Relaxed surfaces of AlOs3Si2 (P-3m1)

Miller indices refer to the conventional cell with roughly a = 4.2 Å, c = 5.1 Å. A slab's termination, or an adsorbate's site, needn't be the most stable one. Unless it was free, the lattice is the bulk crystal's, which may come from another functional.

A (10-12) slab (5 Al, 15 Os and 10 Si atoms), relaxed in r2SCAN:
30
Lattice="4.1692 0 0 0 8.8465 0 0 0 22.8224" pbc="T T F"
Al 0 2.972 7.061
Si 0 5.862 7.197
Si 0 0.043 7.274
Os 2.085 1.441 7.296
Os 2.085 7.354 7.287
Os 2.085 4.505 7.359
Si 2.085 2.922 9.237
Al 2.085 0 9.326
Os 0 7.341 9.31
Os 0 1.523 9.415
Os 0 4.403 9.376
Si 2.085 5.941 9.36
Si 0 8.821 11.348
Os 2.085 1.48 11.411
Os 2.085 4.395 11.362
Al 0 5.904 11.411
Si 0 2.986 11.475
Os 2.085 7.412 11.461
Os 0 1.438 13.408
Os 0 7.404 13.446
Al 2.085 2.961 13.497
Os 0 4.466 13.512
Si 2.085 5.866 13.463
Si 2.085 0.039 13.585
Os 2.085 1.52 15.526
Si 0 2.917 15.549
Os 2.085 4.453 15.535
Os 2.085 7.302 15.463
Si 0 5.945 15.625
Al 0 8.835 15.761

A (11-20) slab (5 Al, 15 Os and 10 Si atoms), relaxed in r2SCAN:
30
Lattice="5.1101 0 0 0 7.2213 0 0 0 22.7185" pbc="T T F"
Al 0 0 6.982
Si 3.539 2.347 7.189
Os 0.96 2.452 7.239
Os 4.15 4.769 7.239
Si 1.571 4.875 7.189
Os 2.555 0 7.305
Si 1.631 1.22 9.251
Os 4.214 1.199 9.306
Al 0 3.611 9.26
Os 0.896 6.023 9.306
Si 3.479 6.002 9.251
Os 2.555 3.611 9.366
Al 0 0 11.359
Os 2.555 0 11.359
Os 0.903 2.392 11.359
Si 3.486 2.399 11.359
Si 1.624 4.822 11.359
Os 4.207 4.83 11.359
Os 4.214 1.199 13.412
Os 2.555 3.611 13.353
Os 0.896 6.023 13.412
Si 1.631 1.22 13.467
Al 0 3.611 13.458
Si 3.479 6.002 13.467
Os 2.555 0 15.413
Si 3.539 2.347 15.529
Os 0.96 2.452 15.479
Os 4.15 4.769 15.479
Si 1.571 4.875 15.529
Al 0 0 15.737

A (10-10) slab (8 Al, 24 Os and 16 Si atoms), relaxed in r2SCAN:
48
Lattice="5.1101 0 0 0 8.3385 0 0 0 28.8227" pbc="T T F"
Al 0.171 0 7.131
Os 2.698 0 7.486
Si 1.6 2.018 8.401
Os 4.229 2.066 8.446
Si 1.6 6.32 8.401
Os 4.229 6.272 8.446
Os 0.988 4.169 9.44
Si 3.525 4.169 9.537
Os 0.896 0 9.707
Si 3.508 0 9.69
Al 0.008 2.116 10.795
Os 2.557 2.096 10.826
Al 0.008 6.222 10.795
Os 2.557 6.243 10.826
Si 1.633 4.169 11.909
Si 1.652 0 12.035
Os 4.189 0 12.027
Os 4.199 4.169 12.002
Os 0.911 2.096 13.205
Si 3.47 2.08 13.215
Os 0.911 6.242 13.205
Si 3.47 6.259 13.215
Al 0.003 0 14.413
Os 2.552 0 14.433
Os 2.558 4.169 14.39
Al 5.107 4.169 14.41
Si 1.64 2.089 15.608
Os 4.199 2.073 15.618
Si 1.64 6.249 15.608
Os 4.199 6.266 15.618
Os 0.911 0 16.821
Os 0.921 4.169 16.796
Si 3.458 4.169 16.787
Si 3.477 0 16.913
Os 2.553 2.073 17.997
Al 5.102 2.053 18.027
Os 2.553 6.265 17.997
Al 5.102 6.285 18.027
Si 1.602 4.169 19.133
Os 4.215 4.169 19.116
Si 1.585 0 19.286
Os 4.122 0 19.383
Os 0.881 2.103 20.376
Si 3.51 2.151 20.422
Os 0.881 6.236 20.376
Si 3.51 6.188 20.422
Os 2.412 4.169 21.336
Al 4.939 4.169 21.691

A (10-13) slab (14 Al, 42 Os and 28 Si atoms), relaxed in r2SCAN:
84
Lattice="8.3385 0 0 2.0846 11.9768 0 0 0 25.1637" pbc="T T F"
Os 8.317 1.371 7.416
Si 2.118 2.636 7.585
Si 6.203 2.651 7.572
Os 4.163 4.018 7.793
Os 8.336 4.006 7.822
Al 2.059 5.545 7.817
Al 6.273 5.543 7.82
Os 4.166 6.971 8.361
Os 8.337 6.983 8.381
Si 2.086 8.319 8.415
Si 6.248 8.309 8.403
Os 4.174 9.775 8.739
Os 8.321 9.791 8.75
Si 2.093 11.241 8.861
Si 6.253 11.282 9.031
Os 2.071 0.67 9.172
Os 6.286 0.667 9.171
Al 4.175 2.092 9.361
Al 8.344 2.247 9.632
Os 2.109 3.661 9.888
Os 6.232 3.666 9.881
Si 4.169 5.085 9.954
Si 8.339 5.082 9.985
Os 2.08 6.496 10.335
Os 6.26 6.499 10.335
Si 4.167 8.01 10.568
Si 8.341 8.024 10.584
Os 2.081 9.404 10.72
Os 6.253 9.401 10.732
Al 4.165 10.867 10.997
Al 8.34 10.88 11.028
Os 4.175 0.382 11.32
Os 8.332 0.375 11.356
Si 2.101 1.767 11.456
Si 6.24 1.766 11.462
Os 4.181 3.243 11.823
Os 8.331 3.257 11.884
Si 6.256 4.736 12.164
Si 2.084 4.752 12.163
Os 4.17 6.141 12.287
Os 8.339 6.147 12.298
Al 2.085 7.626 12.582
Al 6.254 7.626 12.582
Os 4.169 9.105 12.866
Os 8.338 9.111 12.877
Si 2.086 10.5 13.001
Si 6.252 10.516 13
Os 2.092 0.018 13.28
Os 6.242 0.033 13.341
Si 4.183 1.509 13.701
Si 8.322 1.508 13.707
Os 2.091 2.9 13.808
Os 6.248 2.893 13.843
Al 4.168 4.372 14.136
Al 8.343 4.385 14.166
Os 2.088 5.848 14.444
Os 6.255 5.851 14.432
Si 4.167 7.228 14.58
Si 8.341 7.242 14.596
Os 2.09 8.756 14.829
Os 6.248 8.753 14.828
Si 4.169 10.17 15.179
Si 8.338 10.167 15.209
Os 2.06 11.591 15.275
Os 6.276 11.586 15.283
Al 2.08 1.028 15.532
Al 6.248 1.183 15.802
Os 4.137 2.608 15.993
Os 8.352 2.605 15.991
Si 6.254 3.97 16.132
Si 2.077 4.012 16.302
Os 4.187 5.461 16.413
Os 8.334 5.477 16.425
Si 2.084 6.933 16.749
Si 6.26 6.943 16.76
Os 4.171 8.269 16.783
Os 8.342 8.282 16.803
Al 2.11 9.707 17.346
Al 6.235 9.709 17.344
Os 4.172 11.246 17.342
Os 8.345 11.235 17.371
Si 4.22 0.624 17.592
Si 8.305 0.64 17.579
Os 2.106 1.905 17.747
